Relaxed point defects in GaIn3P4 (I-42m)

Each is one defect in a periodic cell, named by the atoms that it adds and removes. Nearby atoms may have rearranged, and its site needn't be the most stable one. Unless it was free, the lattice is the bulk crystal's, which may come from another functional.

One interstitial Ga atom (Ga7In18P24, charge +3), relaxed in r2SCAN:
49
Lattice="2.8966 -8.6899 -5.7835 2.8966 8.6899 -5.7835 8.6899 -2.8966 5.7835" pbc="T T T"
Ga 5.791 0.023 -11.54
In 5.803 -2.885 -8.66
In 8.666 -0.001 -8.678
P 7.315 -1.518 -7.162
P 4.298 1.53 -7.185
P 4.306 -4.236 -7.122
In 5.789 -5.803 -5.754
Ga 8.685 -2.88 -5.815
In 5.791 -0.005 -5.808
Ga 3.039 2.905 -5.784
Ga 2.907 -2.915 -5.746
P 7.288 1.557 -4.457
P 4.269 -7.315 -4.395
P 7.373 -4.288 -4.425
P 13.146 -4.231 -4.357
P 10.085 -1.561 -4.435
P 4.27 -1.505 -4.398
P 4.279 4.3 -4.38
In 8.685 0.005 -3.092
In 5.776 -2.973 -2.973
In 2.927 -5.784 -2.891
In 11.602 -2.863 -2.891
In 5.796 2.9 -2.92
In 8.666 -5.754 -2.826
In 2.907 -0.089 -2.816
P 10.185 -10.25 -1.358
P 7.176 -7.194 -1.395
P 10.29 -4.451 -1.402
P 4.444 -4.404 -1.382
P 1.323 -1.39 -1.351
P 7.203 -1.346 -1.354
P 4.389 1.408 -1.421
P 7.127 4.457 -1.431
P 10.164 1.342 -1.342
In 8.696 -8.69 0.004
Ga 5.8 -5.812 -0.05
In 8.69 -3.1 0.004
In 2.905 -2.902 -0.005
Ga 5.647 -0.005 -0.02
Ga 8.694 -0.009 -0.004
In 8.692 3.111 -0.006
P 10.183 -1.344 1.345
P 7.209 1.331 1.318
P 10.218 -7.183 1.392
P 7.104 -4.466 1.407
P 4.391 -1.375 1.391
In 8.731 -5.756 2.832
In 5.779 -2.873 2.874
In 8.698 -0.001 3.083

One interstitial In atom (Ga6In19P24, charge +3), loosely relaxed in r2SCAN:
49
Lattice="2.8966 -8.6899 -5.7835 2.8966 8.6899 -5.7835 8.6899 -2.8966 5.7835" pbc="T T T"
In 5.809 -2.886 -8.66
In 8.663 0 -8.677
P 7.315 -1.517 -7.163
P 4.298 1.519 -7.191
P 4.319 -4.23 -7.117
Ga 2.903 -8.668 -5.755
In 5.791 -5.809 -5.756
Ga 2.905 -2.915 -5.761
Ga 8.68 -2.88 -5.817
In 5.79 -0.011 -5.807
Ga 3.06 2.901 -5.786
In 5.802 5.778 -5.784
P 7.275 1.561 -4.46
P 4.27 -7.312 -4.394
P 7.361 -4.286 -4.434
P 13.155 -4.225 -4.35
P 10.088 -1.565 -4.445
P 4.262 -1.512 -4.412
P 4.284 4.296 -4.374
In 8.687 0.008 -3.122
In 5.734 -3.006 -3.008
In 2.915 -5.79 -2.895
In 11.595 -2.867 -2.895
In 5.798 2.899 -2.912
In 8.621 -5.725 -2.8
In 2.952 -0.116 -2.782
P 7.159 -7.192 -1.383
P 10.283 -4.453 -1.408
P 4.428 -4.417 -1.386
P 7.135 -1.4 -1.422
P 4.403 1.41 -1.406
P 10.236 1.402 -1.409
P 7.126 4.462 -1.432
P 10.185 -10.256 -1.348
P 1.339 -1.389 -1.341
In 8.694 -8.685 0
Ga 5.787 -5.812 -0.046
In 8.691 -3.113 0.001
Ga 5.639 -0.003 -0.003
In 8.697 -0.008 -0.01
In 8.695 3.135 -0.001
P 10.227 -7.181 1.375
P 7.099 -4.461 1.4
P 4.386 -1.38 1.397
P 10.249 -1.396 1.413
P 7.151 1.39 1.398
In 8.77 -5.715 2.796
In 5.782 -2.872 2.878
In 8.702 0.001 3.115

One interstitial In atom (Ga6In19P24, charge +1), loosely relaxed in r2SCAN:
49
Lattice="2.8966 -8.6899 -5.7835 2.8966 8.6899 -5.7835 8.6899 -2.8966 5.7835" pbc="T T T"
In 6.008 -2.739 -8.472
P 4.397 1.43 -7.258
P 4.258 -4.293 -7.186
P 7.446 -1.354 -7.029
Ga 3.029 2.754 -5.937
In 5.813 -5.797 -5.803
Ga 2.909 -2.908 -5.786
Ga 2.916 8.629 -5.75
Ga 8.681 -2.84 -5.701
In 5.811 0.033 -5.691
In 11.531 0.017 -5.708
P 4.294 -7.333 -4.437
P 7.318 -4.264 -4.398
P 13.129 -4.34 -4.399
P 4.271 -1.536 -4.398
P 7.353 1.557 -4.357
P 4.269 4.277 -4.431
P 10.072 -1.537 -4.316
In 5.853 -8.63 -2.914
In 2.962 -5.79 -2.942
In 8.712 -5.772 -2.894
In 11.618 -2.958 -2.898
In 5.795 -2.9 -2.886
In 2.895 -0.025 -2.891
In 8.671 -0.02 -2.856
In 5.741 2.874 -2.939
P 6.961 4.586 -1.528
P 7.197 -7.14 -1.374
P 4.431 -4.429 -1.386
P 10.234 -4.424 -1.37
P 1.36 -1.383 -1.398
P 7.153 -1.384 -1.368
P 4.423 1.368 -1.407
P 10.224 1.37 -1.398
P 10.05 -10.367 -1.229
In 8.506 3.11 -0.277
Ga 5.797 -5.79 -0.009
In 2.906 -2.89 -0.034
In 8.691 -2.913 -0.005
Ga 5.795 0.018 -0.027
P 4.416 -1.334 1.343
P 10.238 -7.172 1.381
P 7.159 -4.428 1.381
P 10.205 -1.386 1.392
P 7.167 1.393 1.355
In 10.088 1.468 1.441
In 5.753 -2.886 2.808
In 8.697 -5.804 2.863
In 8.467 -0.215 3.067

One interstitial In atom (Ga6In19P24, charge +2, atomic moments summing to 0.6 μB), relaxed in r2SCAN:
49
Lattice="2.8966 -8.6899 -5.7835 2.8966 8.6899 -5.7835 8.6899 -2.8966 5.7835" pbc="T T T"
In 6.005 -2.737 -8.463
P 4.381 1.436 -7.261
P 4.261 -4.288 -7.194
P 7.445 -1.358 -7.044
Ga 3.03 2.756 -5.944
In 5.815 -5.813 -5.8
Ga 2.926 8.624 -5.752
Ga 8.677 -2.849 -5.7
In 5.805 0.032 -5.691
In 11.531 0.028 -5.72
P 4.276 -7.328 -4.428
P 13.119 -4.353 -4.396
P 7.312 -4.27 -4.401
P 4.27 -1.538 -4.403
P 7.351 1.56 -4.37
P 4.252 4.278 -4.434
P 10.072 -1.531 -4.334
In 5.855 -8.619 -2.922
In 2.951 -5.774 -2.935
In 8.713 -5.766 -2.888
In 11.593 -2.953 -2.897
In 5.787 -2.908 -2.886
In 2.915 -0.02 -2.885
In 8.661 -0.022 -2.868
In 5.74 2.864 -2.934
P 6.981 4.565 -1.514
P 7.195 -7.136 -1.381
P 4.423 -4.427 -1.377
P 10.224 -4.413 -1.366
P 1.366 -1.372 -1.401
P 7.158 -1.391 -1.379
P 4.433 1.364 -1.394
P 10.221 1.373 -1.397
P 10.057 -10.368 -1.23
In 8.499 3.091 -0.259
Ga 5.801 -5.785 -0.014
Ga 11.582 -5.79 -0.007
In 2.91 -2.871 -0.041
In 8.677 -2.906 -0.005
Ga 5.81 -0.004 -0.034
P 10.233 -7.17 1.376
P 7.163 -4.431 1.383
P 10.219 -1.368 1.387
P 4.423 -1.335 1.351
P 7.194 1.373 1.373
In 10.095 1.461 1.448
In 5.76 -2.895 2.806
In 8.712 -5.788 2.864
In 8.483 -0.221 3.09

P in place of one Ga atom (Ga5In18P25, charge +1, atomic moments summing to 0.5 μB), loosely relaxed in r2SCAN:
48
Lattice="2.8966 -8.6899 -5.7835 2.8966 8.6899 -5.7835 8.6899 -2.8966 5.7835" pbc="T T T"
In 5.845 -2.887 -8.686
In 8.674 -0.047 -8.7
In 5.732 2.891 -8.695
P 4.26 -4.232 -7.192
P 7.308 -1.513 -7.149
P 4.26 1.525 -7.149
In 5.774 -5.793 -5.845
Ga 8.672 -2.907 -5.783
In 5.779 0.004 -5.756
In 11.514 0.062 -5.781
Ga 2.888 2.89 -5.766
Ga 8.685 2.887 -5.79
In 5.863 5.729 -5.77
P 4.17 -7.4 -4.484
P 13.195 -4.187 -4.455
P 7.291 -4.284 -4.417
P 4.242 -1.527 -4.385
P 10.035 -1.517 -4.408
P 7.323 1.526 -4.395
P 4.277 4.254 -4.399
In 8.685 -5.786 -2.909
In 5.791 -2.898 -2.902
In 11.585 -2.844 -2.909
In 2.894 0.006 -2.867
In 8.677 -0.003 -2.88
In 5.802 2.889 -2.886
In 11.578 2.91 -2.867
In 8.714 5.784 -2.86
P 7.118 -7.143 -1.434
P 4.441 -4.469 -1.426
P 10.229 -4.413 -1.419
P 7.159 -1.382 -1.38
P 4.432 1.364 -1.374
P 10.223 1.361 -1.376
P 7.161 4.427 -1.373
P 10.213 -10.179 -1.292
P 1.389 -1.383 -1.28
Ga 11.579 -5.773 -0.013
In 8.699 -2.901 -0.011
Ga 5.81 -0.005 0.005
In 8.704 2.902 -0.03
P 10.2 -7.133 1.373
P 7.169 -4.42 1.385
P 4.455 -1.384 1.395
P 10.208 -1.381 1.402
P 7.178 1.38 1.386
In 8.694 0.008 2.897
P 8.682 -2.906 5.735

P in place of one In atom (Ga6In17P25, charge +2), loosely relaxed in r2SCAN:
48
Lattice="2.8966 -8.6899 -5.7835 2.8966 8.6899 -5.7835 8.6899 -2.8966 5.7835" pbc="T T T"
In 5.808 -2.895 -8.675
In 8.711 0.006 -8.616
P 4.438 1.68 -7.343
P 4.287 -4.287 -7.179
P 7.333 -1.537 -7.162
Ga 2.987 -2.932 -5.759
Ga 8.705 -2.911 -5.781
Ga 14.396 -2.854 -5.752
In 5.86 0.028 -5.814
Ga 8.655 2.818 -5.807
Ga 2.925 2.974 -5.837
In 5.714 5.793 -5.818
In 5.791 -5.743 -5.741
In 11.619 -0.071 -5.73
P 7.355 -4.276 -4.374
P 13.111 -4.294 -4.401
P 10.051 -1.552 -4.369
P 4.274 -1.466 -4.433
P 7.295 1.529 -4.368
P 4.268 4.265 -4.4
P 4.12 -7.148 -4.209
In 5.774 -2.894 -2.973
P 2.899 -5.784 -2.884
In 8.746 -5.796 -2.874
In 11.617 -2.915 -2.911
In 2.885 0.029 -2.905
In 8.646 -0.045 -2.884
In 5.76 2.899 -2.855
In 8.668 5.786 -2.906
In 11.545 2.903 -2.842
P 4.261 -4.553 -1.565
P 10.226 -10.195 -1.421
P 7.1 -1.416 -1.375
P 1.336 -1.302 -1.372
P 10.17 1.361 -1.397
P 7.161 4.419 -1.382
P 7.234 -7.175 -1.337
P 10.269 -4.441 -1.329
P 4.371 1.376 -1.344
In 8.689 -2.902 -0.017
Ga 5.767 -0.002 -0.002
In 8.662 2.887 0.002
P 7.139 -4.437 1.332
P 4.378 -1.379 1.346
P 10.267 -1.368 1.299
P 7.156 1.35 1.377
P 10.377 -7.308 1.573
In 8.733 -0.002 2.833

P in place of one In atom (Ga6In17P25, charge +1, atomic moments summing to 0.5 μB), loosely relaxed in r2SCAN:
48
Lattice="2.8966 -8.6899 -5.7835 2.8966 8.6899 -5.7835 8.6899 -2.8966 5.7835" pbc="T T T"
In 5.797 -2.898 -8.66
P 5.785 2.883 -8.678
In 8.715 -0.01 -8.648
P 4.414 1.63 -7.265
P 4.266 -4.275 -7.159
P 7.336 -1.534 -7.16
Ga 2.92 -2.897 -5.772
Ga 8.708 -2.902 -5.779
In 5.843 0.013 -5.792
Ga 8.657 2.836 -5.811
Ga 2.927 2.942 -5.82
In 5.736 5.768 -5.823
In 5.777 -5.767 -5.739
Ga 14.45 -2.864 -5.747
In 11.626 -0.011 -5.737
P 7.342 -4.27 -4.389
P 13.12 -4.282 -4.396
P 4.264 -1.489 -4.423
P 10.064 -1.528 -4.385
P 7.308 1.527 -4.372
P 4.264 4.264 -4.389
P 4.19 -7.224 -4.243
In 5.753 -2.923 -2.95
In 8.728 -5.788 -2.885
In 11.63 -2.877 -2.908
In 2.888 0.018 -2.902
In 8.663 -0.034 -2.88
In 5.771 2.895 -2.862
In 11.554 2.914 -2.885
In 8.68 5.79 -2.896
P 4.278 -4.565 -1.531
P 10.228 -10.201 -1.392
P 7.21 -7.172 -1.363
P 10.252 -4.404 -1.371
P 7.108 -1.413 -1.389
P 1.349 -1.329 -1.379
P 4.383 1.375 -1.351
P 10.197 1.367 -1.394
P 7.167 4.416 -1.377
In 8.683 -2.899 -0.013
Ga 5.774 -0.009 -0.005
In 8.681 2.886 0.008
P 7.127 -4.424 1.337
P 4.398 -1.401 1.345
P 10.248 -1.367 1.327
P 7.157 1.352 1.38
P 10.304 -7.2 1.498
In 8.718 -0.004 2.861

Ga in place of one P atom (Ga7In18P23, charge -2), relaxed in r2SCAN:
48
Lattice="2.8966 -8.6899 -5.7835 2.8966 8.6899 -5.7835 8.6899 -2.8966 5.7835" pbc="T T T"
In 5.791 -2.849 -8.681
P 4.287 -4.233 -7.183
P 7.359 -1.542 -7.142
P 4.246 1.556 -7.132
Ga 2.907 -2.89 -5.794
Ga 8.713 -2.901 -5.764
In 5.81 0.005 -5.808
In 5.765 -5.821 -5.715
Ga 4.225 -7.352 -4.408
P 7.362 -4.259 -4.402
P 13.08 -4.284 -4.442
P 4.279 -1.514 -4.403
P 10.094 -1.513 -4.403
P 7.343 1.536 -4.419
P 4.252 4.284 -4.402
In 5.772 -8.653 -2.92
In 2.929 -5.816 -2.91
In 8.674 -5.804 -2.874
In 5.796 -2.924 -2.902
In 11.621 -2.887 -2.893
In 2.901 -0.007 -2.867
In 8.698 -0.006 -2.906
In 5.795 2.895 -2.92
P 10.179 -10.236 -1.421
P 7.195 -7.191 -1.35
P 4.41 -4.398 -1.358
P 10.225 -4.407 -1.388
P 1.337 -1.403 -1.422
P 7.173 -1.378 -1.395
P 4.451 1.387 -1.404
P 10.205 1.372 -1.383
P 7.168 4.417 -1.398
In 8.75 -8.676 0.013
Ga 5.812 -5.787 -0.034
In 2.887 -2.868 -0.007
In 8.695 -2.897 0.007
Ga 5.777 -0.018 -0.016
Ga 11.561 -0.007 0.021
In 8.656 2.876 0.014
P 10.231 -7.127 1.389
P 7.156 -4.429 1.37
P 4.43 -1.382 1.375
P 10.198 -1.366 1.414
P 7.136 1.349 1.388
In 8.684 -5.808 2.857
In 5.78 -2.894 2.853
In 8.677 0.015 2.927
Ga 8.683 -2.89 5.756

Ga in place of one P atom (Ga7In18P23, charge -1, atomic moments summing to 0.6 μB), relaxed in r2SCAN:
48
Lattice="2.8966 -8.6899 -5.7835 2.8966 8.6899 -5.7835 8.6899 -2.8966 5.7835" pbc="T T T"
In 5.788 -2.856 -8.705
In 8.66 0.082 -8.596
In 5.853 2.839 -8.575
P 4.296 -4.235 -7.196
P 7.326 -1.532 -7.146
P 4.236 1.518 -7.119
In 5.824 -5.791 -5.769
Ga 2.923 -2.911 -5.79
Ga 8.719 -2.888 -5.778
In 5.793 -0.009 -5.77
Ga 4.236 -7.327 -4.502
P 13.067 -4.29 -4.45
P 7.369 -4.242 -4.411
P 4.266 -1.531 -4.385
P 10.083 -1.517 -4.397
P 7.345 1.529 -4.418
P 4.254 4.279 -4.415
In 8.696 -5.786 -2.892
In 5.807 -2.918 -2.902
In 11.606 -2.907 -2.895
In 2.894 -0.001 -2.875
In 8.685 -0.013 -2.895
In 11.598 2.85 -2.925
In 5.803 2.903 -2.936
P 10.171 -10.226 -1.442
P 10.23 -4.424 -1.371
P 1.332 -1.402 -1.432
P 7.164 -1.382 -1.377
P 4.462 1.388 -1.43
P 10.204 1.362 -1.39
P 7.159 4.427 -1.408
P 7.221 -7.152 -1.333
P 4.44 -4.39 -1.334
Ga 11.537 5.776 -0.053
In 8.744 -8.703 0.018
Ga 5.824 -5.781 0.002
In 2.864 -2.867 -0.013
In 8.699 -2.899 0.008
Ga 5.769 -0.001 -0.021
Ga 11.558 -0.002 0.017
In 8.652 2.875 -0.011
P 10.281 -7.202 1.396
P 7.168 -4.419 1.391
P 10.203 -1.365 1.402
P 4.363 -1.325 1.372
P 7.139 1.355 1.377
In 5.749 -2.871 2.846
In 8.683 0.02 2.91

In in place of one P atom (Ga6In19P23, charge -2), loosely relaxed in r2SCAN:
48
Lattice="2.8966 -8.6899 -5.7835 2.8966 8.6899 -5.7835 8.6899 -2.8966 5.7835" pbc="T T T"
In 5.797 -2.833 -8.702
In 8.757 -0.026 -8.612
In 5.756 2.959 -8.6
P 4.289 -4.203 -7.205
P 7.358 -1.566 -7.116
P 4.216 1.556 -7.1
In 5.846 -5.741 -5.779
Ga 2.92 -2.873 -5.794
Ga 8.736 -2.902 -5.751
In 5.817 0.012 -5.808
P 13.051 -4.303 -4.461
In 4.216 -7.359 -4.406
P 7.396 -4.24 -4.379
P 4.29 -1.508 -4.402
P 10.108 -1.504 -4.4
P 7.353 1.537 -4.427
P 4.245 4.28 -4.407
In 8.684 -5.813 -2.865
In 5.797 -2.923 -2.9
In 11.626 -2.884 -2.896
In 2.898 -0.009 -2.871
In 8.696 -0.009 -2.908
In 5.802 2.895 -2.939
P 10.145 -10.241 -1.459
P 1.328 -1.427 -1.455
P 10.234 -4.404 -1.39
P 7.176 -1.378 -1.396
P 4.468 1.381 -1.429
P 10.196 1.367 -1.385
P 7.164 4.41 -1.403
P 7.232 -7.186 -1.311
P 4.418 -4.37 -1.327
Ga 11.499 5.729 -0.117
In 8.782 -8.684 0.033
Ga 5.818 -5.785 -0.032
In 2.867 -2.856 0.002
In 8.696 -2.9 0.001
Ga 5.775 -0.023 -0.022
Ga 11.53 -0.009 0.042
In 8.631 2.854 0.009
P 10.232 -7.102 1.386
P 7.158 -4.43 1.362
P 4.435 -1.394 1.364
P 10.179 -1.372 1.427
P 7.125 1.335 1.39
In 8.664 -5.82 2.84
In 5.765 -2.913 2.829
In 8.673 0.018 2.935

In in place of one P atom (Ga6In19P23, charge -1, atomic moments summing to 0.6 μB), loosely relaxed in r2SCAN:
48
Lattice="2.8966 -8.6899 -5.7835 2.8966 8.6899 -5.7835 8.6899 -2.8966 5.7835" pbc="T T T"
In 5.794 -2.838 -8.728
In 8.738 0.034 -8.503
In 5.797 2.91 -8.472
P 4.303 -4.211 -7.222
P 7.325 -1.556 -7.122
P 4.209 1.513 -7.086
In 5.909 -5.712 -5.836
Ga 2.94 -2.907 -5.791
Ga 8.742 -2.887 -5.766
In 5.797 -0.012 -5.764
In 4.23 -7.331 -4.503
P 13.028 -4.315 -4.466
P 7.402 -4.223 -4.392
P 4.273 -1.531 -4.38
P 10.099 -1.509 -4.39
P 7.357 1.527 -4.425
P 4.247 4.277 -4.423
In 5.812 2.907 -2.958
In 8.706 -5.793 -2.886
In 5.807 -2.919 -2.901
In 11.607 -2.91 -2.893
In 2.889 -0.001 -2.878
In 8.681 -0.02 -2.894
P 10.137 -10.229 -1.48
P 1.319 -1.42 -1.463
P 4.481 1.386 -1.461
P 10.237 -4.426 -1.366
P 7.162 -1.386 -1.375
P 10.199 1.359 -1.398
P 7.155 4.425 -1.417
P 7.26 -7.143 -1.293
P 4.451 -4.358 -1.295
Ga 11.446 5.704 -0.136
In 8.773 -8.712 0.037
Ga 5.834 -5.776 0.01
In 8.7 -2.901 0.005
In 2.843 -2.849 -0.007
Ga 5.763 -0.003 -0.027
Ga 11.529 -0.001 0.031
In 8.625 2.852 -0.025
P 10.295 -7.195 1.397
P 7.171 -4.416 1.39
P 10.187 -1.366 1.414
P 4.357 -1.325 1.364
P 7.126 1.343 1.376
In 8.694 -5.855 2.835
In 5.729 -2.879 2.818
In 8.678 0.024 2.914

P in place of one Ga atom (Ga11In36P49, charge +2), relaxed in r2SCAN:
96
Lattice="-8.6899 -8.6899 -5.7835 8.6899 -8.6899 -5.7835 5.7932 -5.7932 11.5671" pbc="T T T"
P 1.289 -16.09 -10.271
In -0.053 -14.475 -8.677
P -4.279 -13.09 -7.171
P 1.533 -13.135 -7.206
P 1.534 -18.906 -7.138
P -1.529 -15.84 -7.149
In 0.008 -17.365 -5.757
Ga -2.909 -14.461 -5.77
Ga 2.906 -14.474 -5.795
In 0.004 -11.595 -5.804
In 5.784 -11.596 -5.846
In -5.779 -11.595 -5.723
P 7.408 -9.972 -4.486
P 4.267 -18.927 -4.364
P 1.547 -15.835 -4.398
P -1.516 -13.109 -4.409
P 4.287 -13.097 -4.408
P -4.245 -10.051 -4.407
P 1.529 -10.07 -4.411
P -1.519 -7.316 -4.399
P 4.25 -7.314 -4.405
In 2.903 -17.367 -2.883
In 0.007 -14.476 -2.893
In 5.799 -14.476 -2.888
In -2.878 -11.594 -2.89
In 2.898 -11.586 -2.898
In 8.757 -11.585 -2.891
In -5.789 -8.748 -2.892
In 0.001 -8.7 -2.9
In 5.794 -8.627 -2.894
In -2.904 -5.813 -2.901
In 2.882 -5.782 -2.878
P 1.387 -18.752 -1.376
P -1.353 -16.017 -1.391
P 4.418 -15.991 -1.377
P -4.422 -12.954 -1.392
P 1.372 -12.949 -1.386
P 7.178 -12.919 -1.411
P -1.373 -10.214 -1.387
P 4.458 -10.214 -1.426
P -4.449 -7.174 -1.406
P 1.369 -7.171 -1.392
P -1.368 -4.439 -1.387
P 4.507 -21.883 -1.302
Ga 0.006 -17.373 0.01
Ga 5.797 -17.344 -0.002
In 2.888 -14.466 0.014
In 8.708 -14.46 -0.006
Ga -5.77 -11.6 0.018
Ga 0.009 -11.572 -0.013
Ga 5.807 -11.571 -0.01
In -2.907 -8.706 -0.002
In 2.916 -8.691 -0.022
Ga -0.003 -5.816 -0.004
In 2.887 -20.257 0.057
P 4.43 -18.723 1.379
P 1.347 -15.997 1.411
P 7.168 -15.98 1.375
P -1.372 -12.956 1.359
P 4.435 -12.939 1.371
P 10.245 -12.95 1.416
P 1.383 -10.214 1.368
P 7.172 -10.213 1.383
P -1.386 -7.163 1.377
P 4.43 -7.167 1.373
P 1.368 -4.442 1.376
In 2.894 -17.355 2.901
In 8.677 -17.376 2.867
In 5.798 -14.458 2.891
In 11.585 -14.537 2.887
In 0.004 -14.421 2.89
In -2.837 -11.581 2.888
In 2.918 -11.568 2.876
In 8.692 -11.579 2.899
In 0.015 -8.678 2.865
In 5.799 -8.687 2.889
In 2.912 -5.809 2.892
P 4.279 -15.843 4.391
P 10.043 -15.849 4.397
P 1.55 -13.109 4.396
P 7.321 -13.092 4.41
P 4.272 -10.051 4.401
P -1.528 -10.033 4.397
P 1.521 -7.313 4.394
P -1.609 -15.767 4.479
In 0.013 -11.571 5.714
P -2.893 -14.48 5.781
Ga 2.923 -14.477 5.779
Ga 8.67 -14.48 5.781
In 5.793 -11.565 5.797
Ga 2.875 -8.704 5.765
In 5.799 -5.802 5.753
P 4.258 -7.325 7.141
P 1.511 -10.079 7.166
P 7.323 -10.024 7.196
In 5.737 -8.689 8.67
